Relaxed structures from a DFT study of a Ge vacancy near the interface of pseudomorphic Si0.75Ge0.25 on Si(001)

They can include metastable forms and reference structures, such as a clean host or a free molecule. Learned potentials proposed many of the starting structures, and made any amorphous part.

A periodic cell (Ge29Si210, charge -1, net moment 1 μB), relaxed in r2SCAN:
239
Lattice="12.174 0 0 0 12.174 0 0 0 32.9198" pbc="T T T"
Si 7.952 0.605 0.729
Si 11.585 1.887 0.733
Si 3.052 3.045 0.727
Si 6.698 4.297 0.709
Ge 10.371 5.491 0.745
Si 1.847 6.699 0.731
Si 5.49 7.935 0.727
Ge 9.152 9.143 0.747
Ge 0.649 10.32 0.716
Si 4.292 11.573 0.737
Ge 0.03 0.043 2.107
Si 3.679 1.231 2.095
Ge 7.33 2.459 2.109
Si 2.424 4.863 2.083
Si 6.128 6.118 2.079
Si 1.26 8.496 2.139
Si 4.883 9.747 2.113
Si 8.527 10.983 2.138
Si 11.011 3.676 2.165
Si 9.793 7.323 2.161
Si 1.876 0.638 3.475
Si 5.487 1.802 3.483
Si 9.186 3.049 3.503
Si 0.647 4.35 3.539
Ge 4.264 5.503 3.454
Si 7.942 6.719 3.457
Si 11.626 7.913 3.534
Si 3.069 9.149 3.5
Si 6.706 10.359 3.483
Ge 10.373 11.559 3.569
Si 7.347 8.526 4.81
Si 2.48 11.011 4.831
Si 6.092 -0.001 4.861
Si 9.728 1.252 4.913
Ge 1.224 2.457 4.885
Ge 4.889 3.635 4.895
Ge 8.578 4.903 4.886
Si 3.652 7.319 4.867
Si 11.078 9.707 4.939
Si 0.117 6.181 4.99
Si 7.886 0.635 6.235
Ge 5.52 7.921 6.207
Ge 9.18 9.088 6.232
Si 4.268 11.582 6.221
Si 11.535 1.85 6.276
Si 3.041 3.062 6.301
Si 6.734 4.268 6.275
Si 10.438 5.511 6.285
Si 1.941 6.89 6.423
Ge 0.76 10.351 6.365
Si 12.126 0.04 7.64
Si 3.62 1.201 7.618
Si 7.293 2.437 7.624
Si 2.459 4.916 7.625
Si 6.131 6.085 7.62
Ge 4.497 9.626 7.629
Ge 8.423 10.934 7.628
Si 10.972 3.67 7.652
Si 9.866 7.309 7.667
Si 1.859 8.866 8.039
Si 6.49 10.275 8.936
Si 1.794 0.572 8.996
Si 5.444 1.845 8.967
Si 9.12 3.033 8.992
Si 0.637 4.276 9.003
Si 4.29 5.477 8.983
Si 7.975 6.68 8.97
Ge 11.804 8.02 8.995
Si 10.307 11.544 9.015
Si 2.233 10.694 10.109
Si 1.235 2.427 10.343
Si 8.478 4.848 10.344
Ge 3.568 7.337 10.312
Ge 7.253 8.503 10.348
Ge 6.036 12.149 10.335
Si 9.69 1.193 10.351
Si 4.85 3.647 10.371
Si 0.023 6.095 10.373
Si 10.911 9.742 10.413
Ge 4.072 11.447 11.591
Si 7.888 0.595 11.746
Ge 11.558 1.782 11.723
Si 3.021 3.034 11.737
Si 6.67 4.248 11.733
Ge 10.312 5.51 11.714
Si 5.425 7.857 11.736
Si 9.078 9.151 11.75
Si 0.574 10.344 11.734
Si 1.799 6.667 11.775
Si 3.556 1.151 13.048
Si 7.287 2.427 13.094
Si 2.432 4.848 13.13
Si 6.05 6.053 13.121
Si 9.659 7.332 13.114
Si 1.202 8.521 13.096
Ge 4.832 9.699 13.126
Si 8.49 10.959 13.13
Si 12.159 12.124 13.14
Ge 10.93 3.649 13.15
Si 1.801 0.559 14.489
Ge 5.42 1.778 14.454
Si 9.063 3.054 14.506
Si 0.622 4.247 14.498
Si 4.238 5.459 14.508
Si 7.866 6.692 14.494
Ge 11.522 7.938 14.483
Si 2.989 9.091 14.521
Si 6.683 10.346 14.51
Si 10.323 11.544 14.489
Ge 9.695 1.209 15.885
Ge 1.212 2.406 15.892
Si 4.841 3.64 15.874
Si 8.48 4.874 15.874
Ge 12.163 6.063 15.901
Si 3.631 7.283 15.882
Si 7.279 8.515 15.871
Si 10.918 9.762 15.899
Si 2.408 10.928 15.876
Si 6.053 12.138 15.891
Si 6.667 4.248 17.241
Si 5.457 7.906 17.242
Si 9.099 9.121 17.25
Si 4.227 11.544 17.249
Si 7.853 0.584 17.275
Si 11.536 1.817 17.288
Si 3.054 3.04 17.276
Si 10.297 5.453 17.265
Si 1.836 6.691 17.282
Si 0.583 10.348 17.253
Si 3.643 1.202 18.625
Si 7.279 2.429 18.622
Si 10.929 3.644 18.637
Si 2.427 4.86 18.638
Si 6.065 6.078 18.61
Si 9.716 7.296 18.618
Si 1.202 8.523 18.623
Si 4.848 9.726 18.619
Si 8.493 10.939 18.628
Si 12.155 12.164 18.634
Si 1.813 0.605 19.99
Si 5.463 1.818 19.995
Si 9.106 3.031 19.994
Si 0.592 4.256 19.991
Si 4.252 5.474 19.995
Si 7.892 6.687 19.982
Si 11.548 7.905 19.982
Si 3.027 9.128 19.991
Si 6.672 10.335 19.992
Si 10.326 11.553 19.989
Si 9.725 1.207 21.356
Si 1.206 2.431 21.355
Si 4.86 3.648 21.359
Si 8.507 4.865 21.352
Si 12.163 6.085 21.354
Si 3.642 7.303 21.356
Si 7.289 8.511 21.355
Si 10.943 9.73 21.352
Si 2.426 10.955 21.357
Si 6.077 12.167 21.357
Si 7.904 0.6 22.723
Si 11.555 1.821 22.718
Si 3.033 3.043 22.72
Si 6.688 4.257 22.723
Si 10.338 5.474 22.716
Si 1.816 6.695 22.719
Si 5.467 7.909 22.723
Si 9.119 9.123 22.718
Si 0.598 10.345 22.717
Si 4.252 11.565 22.722
Si 3.648 1.219 24.085
Si 7.302 2.431 24.085
Si 10.952 3.651 24.083
Si 2.43 4.871 24.085
Si 6.083 6.085 24.087
Si 9.735 7.301 24.083
Si 1.213 8.523 24.084
Si 4.867 9.74 24.086
Si 8.518 10.952 24.086
Si 12.169 12.172 24.084
Si 1.823 0.611 25.448
Si 5.477 1.826 25.449
Si 9.129 3.042 25.449
Si 0.606 4.262 25.449
Si 4.258 5.479 25.449
Si 11.562 7.913 25.448
Si 3.041 9.133 25.448
Si 7.912 6.695 25.45
Si 6.694 10.348 25.451
Si 10.346 11.565 25.451
Si 6.09 0.003 26.815
Si 9.743 1.22 26.817
Si 1.222 2.439 26.815
Si 4.873 3.654 26.813
Si 8.523 4.868 26.814
Si 0.002 6.09 26.814
Si 3.656 7.309 26.811
Si 7.311 8.525 26.815
Si 10.961 9.742 26.815
Si 2.44 10.962 26.814
Si 7.916 0.614 28.181
Si 11.572 1.833 28.181
Si 3.053 3.047 28.18
Si 6.698 4.263 28.18
Si 10.35 5.479 28.177
Si 1.833 6.702 28.175
Si 5.486 7.915 28.174
Si 9.137 9.139 28.182
Si 0.616 10.353 28.176
Si 4.266 11.57 28.182
Si 0.016 0.007 29.542
Si 7.31 2.439 29.548
Si 10.967 3.66 29.55
Si 2.448 4.879 29.538
Si 6.093 6.092 29.542
Si 9.745 7.308 29.538
Si 1.233 8.53 29.54
Si 4.887 9.742 29.539
Si 3.666 1.226 29.551
Si 8.536 10.97 29.55
Si 1.84 0.616 30.911
Si 5.492 1.831 30.925
Si 9.137 3.051 30.911
Si 0.628 4.273 30.906
Si 4.269 5.488 30.911
Si 7.919 6.705 30.904
Si 11.577 7.916 30.893
Si 3.067 9.133 30.904
Si 6.709 10.357 30.91
Si 10.368 11.588 30.912
Si 10.974 9.745 32.242
Si 6.117 0.004 32.29
Si 9.766 1.241 32.29
Si 1.234 2.447 32.273
Si 4.873 3.665 32.281
Si 8.517 4.879 32.264
Si 0.038 6.108 32.264
Si 3.668 7.313 32.285
Si 7.301 8.525 32.269
Si 2.492 10.969 32.261

A periodic cell (Ge29Si210, charge -2, net moment 2 μB), relaxed in r2SCAN:
239
Lattice="12.174 0 0 0 12.174 0 0 0 32.9198" pbc="T T T"
Si 7.92 0.606 0.711
Si 11.561 1.867 0.713
Si 3.04 3.04 0.722
Si 6.689 4.292 0.706
Ge 10.346 5.482 0.739
Si 1.831 6.692 0.728
Si 5.474 7.931 0.725
Ge 9.126 9.141 0.737
Ge 0.631 10.318 0.713
Si 4.274 11.571 0.734
Ge 0.011 0.04 2.106
Si 3.664 1.228 2.094
Ge 7.313 2.452 2.108
Si 10.974 3.645 2.139
Si 2.41 4.854 2.079
Si 6.112 6.111 2.072
Si 9.752 7.315 2.149
Si 1.235 8.489 2.131
Si 4.862 9.743 2.109
Si 8.481 10.986 2.114
Si 1.865 0.629 3.476
Si 5.472 1.798 3.487
Si 9.165 3.039 3.51
Si 0.611 4.297 3.496
Ge 4.255 5.496 3.451
Si 7.907 6.722 3.468
Si 11.585 7.905 3.505
Si 3.045 9.143 3.492
Si 6.679 10.357 3.486
Ge 10.319 11.569 3.53
Si 7.286 8.523 4.832
Si 2.468 11.003 4.829
Si 9.719 1.244 4.925
Ge 1.216 2.448 4.894
Ge 4.871 3.63 4.901
Ge 8.537 4.894 4.888
Si 0.038 6.111 4.903
Si 3.635 7.315 4.854
Si 10.997 9.715 4.875
Si 6.072 12.172 4.866
Si 7.873 0.634 6.245
Ge 9.141 9.087 6.229
Si 4.261 11.572 6.232
Si 11.542 1.82 6.295
Si 3.033 3.064 6.32
Si 6.699 4.28 6.295
Si 10.403 5.485 6.277
Si 1.856 6.755 6.28
Ge 5.45 7.955 6.257
Ge 0.671 10.332 6.264
Si 12.168 -0.001 7.649
Si 3.639 1.204 7.619
Si 7.287 2.445 7.633
Si 2.46 4.919 7.644
Si 6.071 6.099 7.644
Ge 8.436 10.943 7.649
Si 10.972 3.656 7.653
Si 9.806 7.284 7.654
Si 1.58 8.634 7.712
Ge 4.435 9.675 7.729
Si 6.504 10.298 8.949
Si 1.856 0.51 9.012
Si 5.446 1.875 8.989
Si 9.124 3.033 8.998
Si 0.643 4.256 9.009
Si 4.233 5.598 9.049
Si 7.932 6.682 8.972
Ge 11.737 7.961 8.97
Si 10.339 11.542 9.017
Si 1.274 2.397 10.336
Si 8.485 4.858 10.346
Ge 3.514 7.626 10.263
Si 2.445 10.738 10.269
Ge 6.081 0.007 10.355
Si 9.725 1.197 10.356
Si 4.843 3.711 10.358
Si 0.069 6.087 10.387
Ge 7.255 8.515 10.369
Si 10.97 9.738 10.401
Ge 11.597 1.779 11.724
Si 3.046 3.048 11.744
Si 6.677 4.264 11.739
Ge 10.336 5.517 11.707
Si 5.412 7.844 11.744
Si 9.12 9.152 11.741
Si 0.648 10.319 11.731
Ge 4.179 11.531 11.722
Si 7.93 0.61 11.759
Si 1.875 6.683 11.765
Si 3.606 1.215 13.112
Si 7.313 2.446 13.097
Ge 10.96 3.655 13.146
Si 2.444 4.864 13.13
Si 6.076 6.074 13.133
Si 9.685 7.335 13.117
Si 1.231 8.5 13.11
Si 8.528 10.96 13.131
Si 0.025 12.11 13.131
Ge 4.888 9.694 13.16
Si 1.827 0.566 14.498
Ge 5.469 1.815 14.498
Si 9.091 3.067 14.506
Si 0.648 4.251 14.501
Si 4.261 5.464 14.511
Si 7.894 6.695 14.503
Ge 11.544 7.943 14.492
Si 3.018 9.099 14.528
Si 6.729 10.35 14.532
Si 10.36 11.546 14.489
Ge 9.719 1.215 15.882
Ge 1.225 2.41 15.899
Si 4.869 3.668 15.901
Si 8.51 4.881 15.884
Ge 0.01 6.065 15.906
Si 3.653 7.287 15.887
Si 7.313 8.517 15.886
Si 10.939 9.766 15.908
Si 2.431 10.933 15.883
Si 6.086 12.146 15.903
Si 5.48 7.911 17.247
Si 7.881 0.592 17.284
Si 11.553 1.82 17.296
Si 3.073 3.045 17.282
Si 6.696 4.265 17.258
Si 10.322 5.456 17.276
Si 1.857 6.695 17.286
Si 9.126 9.126 17.265
Si 0.604 10.353 17.259
Si 4.251 11.55 17.254
Si 3.66 1.206 18.629
Si 7.298 2.436 18.629
Si 10.947 3.646 18.647
Si 2.442 4.863 18.643
Si 6.087 6.09 18.624
Si 9.738 7.299 18.628
Si 1.22 8.525 18.627
Si 4.866 9.73 18.623
Si 8.512 10.945 18.638
Si 12.169 12.166 18.64
Si 1.827 0.608 19.993
Si 5.478 1.822 19.998
Si 9.121 3.036 20.003
Si 0.608 4.259 19.998
Si 4.268 5.478 19.999
Si 7.911 6.696 19.993
Si 11.567 7.908 19.989
Si 3.043 9.131 19.994
Si 6.687 10.34 19.997
Si 10.342 11.556 19.998
Si 9.735 1.21 21.362
Si 1.217 2.432 21.359
Si 4.871 3.65 21.361
Si 8.518 4.869 21.359
Si 0.001 6.087 21.359
Si 3.652 7.305 21.359
Si 7.301 8.518 21.362
Si 10.954 9.731 21.359
Si 2.436 10.957 21.359
Si 6.087 12.17 21.36
Si 7.912 0.603 22.726
Si 11.564 1.824 22.721
Si 3.042 3.045 22.723
Si 6.696 4.259 22.726
Si 10.347 5.477 22.72
Si 1.826 6.697 22.723
Si 5.476 7.912 22.725
Si 9.129 9.127 22.724
Si 0.608 10.347 22.72
Si 4.26 11.567 22.724
Si -0.001 -0.001 24.086
Si 3.652 1.219 24.087
Si 7.305 2.432 24.087
Si 10.956 3.652 24.085
Si 2.434 4.871 24.086
Si 6.086 6.086 24.088
Si 9.739 7.301 24.087
Si 1.217 8.523 24.086
Si 4.87 9.74 24.086
Si 8.523 10.953 24.09
Si 1.825 0.612 25.449
Si 5.478 1.826 25.449
Si 9.131 3.042 25.45
Si 0.608 4.263 25.449
Si 4.26 5.479 25.45
Si 11.565 7.914 25.45
Si 3.043 9.134 25.448
Si 7.914 6.694 25.45
Si 6.695 10.347 25.451
Si 10.349 11.567 25.452
Si 6.086 0.001 26.814
Si 9.741 1.219 26.817
Si 1.218 2.439 26.814
Si 4.87 3.653 26.812
Si 8.521 4.867 26.814
Si 0 6.089 26.815
Si 3.652 7.307 26.81
Si 7.308 8.522 26.813
Si 10.958 9.741 26.814
Si 2.436 10.961 26.812
Si 7.911 0.611 28.177
Si 11.568 1.832 28.18
Si 3.046 3.048 28.176
Si 6.693 4.261 28.177
Si 10.346 5.477 28.176
Si 1.828 6.701 28.175
Si 5.48 7.914 28.172
Si 9.132 9.136 28.178
Si 0.612 10.351 28.175
Si 4.26 11.569 28.18
Si 0.006 0.004 29.539
Si 3.653 1.224 29.545
Si 7.3 2.436 29.543
Si 10.958 3.657 29.547
Si 2.439 4.876 29.538
Si 6.082 6.089 29.538
Si 9.737 7.305 29.535
Si 1.223 8.528 29.541
Si 4.875 9.739 29.535
Si 8.523 10.963 29.543
Si 1.829 0.613 30.907
Si 5.477 1.832 30.915
Si 9.126 3.045 30.904
Si 0.617 4.27 30.904
Si 4.259 5.486 30.91
Si 7.907 6.702 30.897
Si 11.565 7.913 30.893
Si 3.056 9.13 30.903
Si 6.695 10.354 30.903
Si 10.354 11.578 30.901
Si 10.957 9.741 32.24
Si 6.091 0.003 32.277
Si 9.744 1.227 32.275
Si 1.22 2.442 32.269
Si 4.862 3.661 32.278
Si 8.502 4.872 32.254
Si 0.021 6.101 32.264
Si 3.652 7.309 32.283
Si 7.281 8.52 32.26
Si 2.476 10.965 32.258

A periodic cell (Ge29Si210, charge -2), relaxed in r2SCAN:
239
Lattice="12.174 0 0 0 12.174 0 0 0 32.9198" pbc="T T T"
Si 7.904 0.63 0.718
Si 11.558 1.905 0.745
Si 6.663 4.33 0.726
Si 1.82 6.72 0.743
Si 5.459 7.959 0.739
Ge 9.115 9.163 0.747
Ge 0.621 10.345 0.727
Si 4.26 11.597 0.748
Si 3.027 3.075 0.755
Ge 10.323 5.513 0.759
Ge 0.007 0.067 2.128
Si 3.65 1.252 2.116
Ge 7.298 2.482 2.108
Si 2.4 4.901 2.116
Si 6.083 6.151 2.106
Si 1.223 8.516 2.148
Si 4.843 9.77 2.126
Si 8.462 11.008 2.117
Si 10.971 3.695 2.171
Si 9.722 7.344 2.177
Si 1.858 0.652 3.512
Si 5.463 1.839 3.495
Si 9.144 3.075 3.51
Si 0.607 4.363 3.545
Ge 4.228 5.565 3.512
Si 7.869 6.767 3.509
Si 11.57 7.926 3.514
Si 3.026 9.18 3.517
Si 6.662 10.385 3.495
Ge 10.294 11.6 3.528
Si 6.078 0.038 4.862
Si 9.705 1.282 4.916
Ge 1.207 2.489 4.91
Ge 4.858 3.67 4.912
Ge 8.515 4.92 4.896
Si 3.591 7.392 4.94
Si 7.226 8.571 4.887
Si 10.96 9.737 4.854
Si 2.458 11.021 4.878
Si 0.038 6.186 4.976
Si 7.877 0.669 6.247
Ge 9.123 9.107 6.227
Si 4.277 11.646 6.24
Si 11.52 1.859 6.287
Si 3.022 3.123 6.33
Si 6.68 4.314 6.311
Si 10.377 5.499 6.285
Ge 0.597 10.382 6.254
Si 1.831 6.878 6.42
Ge 5.387 8.035 6.368
Si -0.001 0.057 7.634
Si 3.63 1.261 7.619
Si 7.28 2.473 7.641
Si 9.706 7.269 7.643
Ge 8.521 10.993 7.637
Si 10.956 3.671 7.659
Si 2.425 4.959 7.675
Si 6.026 6.123 7.673
Si 1.305 8.767 7.877
Ge 4.603 9.907 7.869
Si 1.919 0.345 8.957
Si 5.448 1.89 8.994
Si 9.122 3.029 9.007
Si 0.645 4.185 9.02
Si 7.883 6.676 8.996
Ge 11.559 7.893 9.008
Si 6.662 10.391 8.983
Si 10.39 11.548 9.022
Si 4.202 5.616 9.072
Si 2.572 10.136 9.688
Si 1.313 2.272 10.299
Ge 6.093 0.041 10.394
Si 9.739 1.188 10.359
Si 4.836 3.717 10.373
Si 8.478 4.848 10.355
Si 0.051 6.029 10.39
Ge 3.526 7.604 10.372
Ge 7.265 8.531 10.383
Si 10.944 9.716 10.428
Si 0.785 10.191 11.536
Ge 4.09 11.358 11.509
Ge 11.632 1.728 11.708
Si 3.05 2.976 11.725
Si 6.681 4.24 11.747
Ge 10.333 5.476 11.723
Si 7.955 0.609 11.774
Si 1.848 6.63 11.783
Si 5.448 7.845 11.784
Si 9.113 9.138 11.769
Si 3.615 1.077 12.998
Si 0.11 11.992 13.006
Si 7.326 2.427 13.107
Ge 10.976 3.601 13.138
Si 2.451 4.795 13.114
Si 6.091 6.045 13.137
Si 9.697 7.309 13.125
Si 1.229 8.473 13.09
Ge 4.893 9.711 13.146
Si 8.534 10.948 13.142
Si 1.848 0.504 14.435
Ge 5.452 1.743 14.438
Si 10.426 11.496 14.424
Si 9.108 3.034 14.507
Si 0.655 4.212 14.495
Si 4.263 5.426 14.495
Si 7.905 6.668 14.508
Ge 11.559 7.915 14.491
Si 3.029 9.067 14.502
Si 6.734 10.331 14.534
Ge 9.76 1.163 15.844
Ge 1.242 2.35 15.858
Si 4.87 3.609 15.859
Si 8.524 4.851 15.881
Ge 0.022 6.032 15.898
Si 3.658 7.257 15.868
Si 7.319 8.494 15.882
Si 10.952 9.74 15.896
Si 2.44 10.898 15.861
Si 6.093 12.123 15.896
Si 6.695 4.224 17.231
Si 5.482 7.883 17.234
Si 0.616 10.329 17.247
Si 4.255 11.523 17.241
Si 7.906 0.562 17.255
Si 11.572 1.788 17.274
Si 3.077 3.007 17.255
Si 10.333 5.434 17.273
Si 1.866 6.668 17.277
Si 9.135 9.106 17.255
Si 3.666 1.18 18.617
Si 7.315 2.407 18.608
Si 10.959 3.617 18.631
Si 2.45 4.831 18.625
Si 6.09 6.056 18.603
Si 9.747 7.28 18.62
Si 1.227 8.502 18.618
Si 4.87 9.705 18.612
Si 8.518 10.924 18.628
Si 0.005 12.142 18.631
Si 1.833 0.59 19.987
Si 5.489 1.8 19.981
Si 9.13 3.017 19.989
Si 0.615 4.239 19.987
Si 4.271 5.454 19.986
Si 7.912 6.675 19.977
Si 11.573 7.892 19.984
Si 3.047 9.113 19.988
Si 6.69 10.322 19.987
Si 10.347 11.54 19.99
Si 8.524 4.853 21.348
Si 3.655 7.285 21.35
Si 9.739 1.195 21.356
Si 1.222 2.417 21.354
Si 4.879 3.63 21.35
Si 0.006 6.069 21.351
Si 7.302 8.499 21.351
Si 10.958 9.717 21.354
Si 2.44 10.941 21.355
Si 6.09 12.154 21.353
Si 7.913 0.594 22.722
Si 11.565 1.816 22.718
Si 3.047 3.034 22.716
Si 6.699 4.249 22.719
Si 10.349 5.468 22.714
Si 1.828 6.686 22.718
Si 5.477 7.901 22.719
Si 9.128 9.116 22.718
Si 0.608 10.339 22.718
Si 4.262 11.558 22.721
Si 3.652 1.212 24.086
Si 7.305 2.425 24.085
Si 10.956 3.645 24.083
Si 2.436 4.862 24.083
Si 6.088 6.078 24.085
Si 9.739 7.295 24.084
Si 1.217 8.516 24.084
Si 4.87 9.732 24.084
Si 8.522 10.946 24.087
Si 12.173 12.167 24.086
Si 0.606 4.263 25.449
Si 4.259 5.478 25.449
Si 3.041 9.134 25.449
Si 1.822 0.613 25.451
Si 5.476 1.827 25.451
Si 9.129 3.042 25.451
Si 7.912 6.694 25.451
Si 11.562 7.915 25.45
Si 6.692 10.347 25.452
Si 10.345 11.567 25.453
Si 6.082 0.003 26.818
Si 9.736 1.222 26.822
Si 1.213 2.442 26.818
Si 4.866 3.655 26.816
Si 8.517 4.869 26.818
Si 12.17 6.091 26.817
Si 3.65 7.309 26.812
Si 7.305 8.525 26.817
Si 10.956 9.744 26.818
Si 2.433 10.964 26.816
Si 7.904 0.621 28.185
Si 11.561 1.843 28.188
Si 3.038 3.059 28.184
Si 6.687 4.269 28.184
Si 10.34 5.487 28.182
Si 1.822 6.711 28.179
Si 5.474 7.922 28.176
Si 9.127 9.147 28.186
Si 0.606 10.363 28.183
Si 4.253 11.58 28.186
Si 2.427 4.889 29.548
Si 6.074 6.099 29.545
Si 9.73 7.317 29.544
Si 1.217 8.54 29.547
Si 4.869 9.75 29.54
Si 0.001 0.019 29.55
Si 3.645 1.238 29.554
Si 7.292 2.447 29.555
Si 10.949 3.67 29.56
Si 8.519 10.978 29.555
Si 1.82 0.637 30.923
Si 5.464 1.852 30.928
Si 9.114 3.064 30.921
Si 0.604 4.292 30.92
Si 4.247 5.504 30.919
Si 7.896 6.72 30.906
Si 11.558 7.932 30.902
Si 3.047 9.149 30.912
Si 6.685 10.371 30.912
Si 10.347 11.601 30.917
Si 6.078 0.022 32.285
Si 9.74 1.252 32.298
Si 1.212 2.47 32.291
Si 4.845 3.684 32.295
Si 8.483 4.895 32.271
Si 0.005 6.127 32.283
Si 3.642 7.33 32.293
Si 7.269 8.539 32.271
Si 10.949 9.761 32.252
Si 2.466 10.986 32.269

A periodic cell (Ge29Si210, charge -4), relaxed in r2SCAN:
239
Lattice="12.174 0 0 0 12.174 0 0 0 32.9198" pbc="T T T"
Si 7.902 0.634 0.716
Si 11.555 1.91 0.743
Si 6.66 4.334 0.725
Si 1.816 6.724 0.743
Si 5.456 7.964 0.738
Ge 9.112 9.167 0.746
Ge 0.619 10.348 0.726
Si 4.257 11.602 0.748
Si 3.025 3.08 0.753
Ge 10.32 5.518 0.758
Ge 0.004 0.071 2.127
Si 3.647 1.257 2.114
Ge 7.296 2.486 2.106
Si 2.396 4.904 2.114
Si 6.08 6.155 2.104
Si 1.219 8.519 2.148
Si 4.838 9.774 2.126
Si 8.458 11.011 2.116
Si 10.968 3.7 2.17
Si 9.718 7.348 2.176
Si 1.856 0.656 3.51
Si 5.46 1.843 3.493
Si 9.142 3.079 3.508
Si 0.604 4.368 3.544
Ge 4.225 5.569 3.51
Si 7.865 6.772 3.507
Si 11.566 7.93 3.514
Si 3.022 9.184 3.518
Si 6.659 10.389 3.495
Ge 10.291 11.605 3.526
Si 6.075 0.042 4.86
Si 9.704 1.286 4.915
Ge 1.205 2.493 4.908
Ge 4.856 3.674 4.91
Ge 8.512 4.923 4.894
Si 3.587 7.395 4.939
Si 7.223 8.574 4.886
Si 10.957 9.741 4.853
Si 2.456 11.025 4.877
Si 0.035 6.189 4.976
Si 7.876 0.672 6.245
Ge 9.121 9.109 6.226
Si 4.275 11.65 6.24
Si 11.519 1.863 6.286
Si 3.02 3.127 6.328
Si 6.679 4.317 6.311
Si 10.375 5.502 6.284
Ge 0.595 10.385 6.253
Si 1.829 6.881 6.419
Ge 5.383 8.039 6.368
Si -0.001 0.06 7.633
Si 3.63 1.266 7.617
Si 7.281 2.475 7.64
Si 9.705 7.271 7.642
Ge 8.522 10.996 7.636
Si 10.956 3.674 7.657
Si 2.425 4.963 7.673
Si 6.025 6.125 7.673
Si 1.305 8.771 7.876
Ge 4.604 9.913 7.87
Si 1.919 0.35 8.956
Si 5.45 1.891 8.992
Si 9.124 3.031 9.005
Si 0.646 4.188 9.018
Si 7.883 6.677 8.995
Ge 11.56 7.895 9.006
Si 6.664 10.393 8.983
Si 10.392 11.55 9.021
Si 4.203 5.615 9.072
Si 2.575 10.142 9.685
Si 1.315 2.275 10.296
Ge 6.097 0.043 10.394
Si 9.742 1.19 10.358
Si 4.838 3.717 10.371
Si 8.48 4.849 10.354
Si 0.054 6.031 10.388
Ge 3.53 7.604 10.368
Ge 7.267 8.532 10.382
Si 10.947 9.718 10.426
Si 0.789 10.194 11.533
Ge 4.094 11.36 11.509
Ge 11.636 1.729 11.707
Si 3.053 2.976 11.723
Si 6.684 4.241 11.746
Ge 10.336 5.477 11.722
Si 7.959 0.611 11.773
Si 1.853 6.63 11.779
Si 5.45 7.844 11.783
Si 9.118 9.139 11.768
Si 3.62 1.078 12.997
Si 0.114 11.992 13.005
Si 7.331 2.428 13.106
Ge 10.981 3.602 13.137
Si 2.454 4.796 13.113
Si 6.097 6.045 13.137
Si 9.701 7.31 13.124
Si 1.236 8.474 13.085
Ge 4.898 9.711 13.143
Si 8.54 10.949 13.14
Si 1.854 0.503 14.433
Ge 5.457 1.743 14.437
Si 10.431 11.497 14.424
Si 9.114 3.035 14.507
Si 0.661 4.212 14.494
Si 4.268 5.426 14.493
Si 7.912 6.668 14.507
Ge 11.566 7.915 14.487
Si 3.034 9.066 14.5
Si 6.741 10.331 14.532
Ge 9.764 1.163 15.844
Ge 1.248 2.35 15.856
Si 4.875 3.61 15.859
Si 8.531 4.851 15.88
Ge 0.028 6.033 15.897
Si 3.663 7.256 15.866
Si 7.325 8.494 15.88
Si 10.959 9.74 15.893
Si 2.446 10.897 15.858
Si 6.099 12.122 15.895
Si 6.702 4.224 17.229
Si 5.489 7.883 17.232
Si 0.623 10.328 17.245
Si 4.261 11.522 17.239
Si 7.911 0.563 17.256
Si 11.579 1.788 17.273
Si 3.083 3.007 17.255
Si 10.339 5.434 17.273
Si 1.874 6.669 17.276
Si 9.142 9.106 17.252
Si 3.672 1.179 18.615
Si 7.321 2.406 18.607
Si 10.966 3.616 18.629
Si 2.455 4.83 18.623
Si 6.096 6.055 18.6
Si 9.753 7.28 18.619
Si 1.233 8.501 18.616
Si 4.876 9.704 18.61
Si 8.525 10.922 18.626
Si 0.012 12.14 18.629
Si 1.84 0.591 19.985
Si 5.495 1.801 19.979
Si 9.137 3.017 19.988
Si 0.621 4.239 19.986
Si 4.278 5.455 19.983
Si 7.918 6.674 19.976
Si 11.579 7.893 19.983
Si 3.053 9.113 19.986
Si 6.697 10.321 19.985
Si 10.354 11.539 19.988
Si 4.883 3.63 21.348
Si 8.529 4.852 21.346
Si 3.66 7.284 21.348
Si 9.745 1.194 21.355
Si 1.227 2.416 21.353
Si 0.01 6.069 21.35
Si 7.307 8.498 21.35
Si 10.963 9.717 21.353
Si 2.445 10.94 21.353
Si 6.096 12.153 21.351
Si 7.918 0.595 22.72
Si 11.571 1.817 22.717
Si 3.052 3.036 22.715
Si 6.704 4.25 22.717
Si 10.353 5.469 22.714
Si 1.833 6.688 22.716
Si 5.481 7.902 22.718
Si 9.133 9.117 22.717
Si 0.614 10.34 22.717
Si 4.267 11.559 22.718
Si 3.655 1.212 24.083
Si 7.308 2.425 24.083
Si 10.959 3.645 24.082
Si 2.438 4.863 24.081
Si 6.09 6.078 24.083
Si 9.742 7.295 24.083
Si 1.221 8.515 24.082
Si 4.873 9.732 24.082
Si 8.524 10.946 24.085
Si 0.002 12.167 24.084
Si 1.826 0.615 25.45
Si 5.479 1.829 25.45
Si 9.131 3.045 25.449
Si 0.609 4.266 25.448
Si 4.261 5.48 25.448
Si 11.565 7.917 25.449
Si 3.044 9.136 25.448
Si 7.914 6.697 25.451
Si 6.695 10.349 25.451
Si 10.348 11.569 25.452
Si 6.083 0.004 26.817
Si 9.737 1.223 26.819
Si 1.214 2.443 26.816
Si 4.866 3.656 26.815
Si 8.517 4.87 26.816
Si 12.17 6.092 26.815
Si 3.65 7.31 26.811
Si 7.305 8.526 26.816
Si 10.956 9.745 26.816
Si 2.433 10.965 26.815
Si 7.905 0.624 28.183
Si 11.561 1.846 28.185
Si 3.038 3.062 28.182
Si 6.687 4.272 28.182
Si 10.341 5.49 28.18
Si 1.822 6.714 28.178
Si 5.474 7.925 28.176
Si 9.127 9.15 28.184
Si 0.606 10.367 28.181
Si 4.254 11.584 28.185
Si 12.173 0.022 29.549
Si 2.426 4.892 29.546
Si 6.072 6.1 29.545
Si 9.728 7.319 29.543
Si 1.215 8.542 29.546
Si 4.866 9.753 29.54
Si 3.643 1.241 29.553
Si 7.29 2.449 29.553
Si 10.947 3.672 29.558
Si 8.517 10.98 29.553
Si 1.818 0.641 30.922
Si 5.463 1.857 30.927
Si 9.112 3.069 30.92
Si 0.602 4.295 30.919
Si 4.245 5.508 30.919
Si 7.894 6.724 30.905
Si 11.555 7.935 30.901
Si 3.044 9.153 30.912
Si 6.683 10.375 30.911
Si 10.345 11.606 30.916
Si 10.946 9.764 32.249
Si 6.075 0.025 32.283
Si 9.737 1.256 32.297
Si 1.209 2.474 32.29
Si 4.842 3.687 32.293
Si 8.479 4.898 32.269
Si 0.002 6.129 32.281
Si 3.638 7.333 32.293
Si 7.265 8.542 32.27
Si 2.463 10.99 32.268
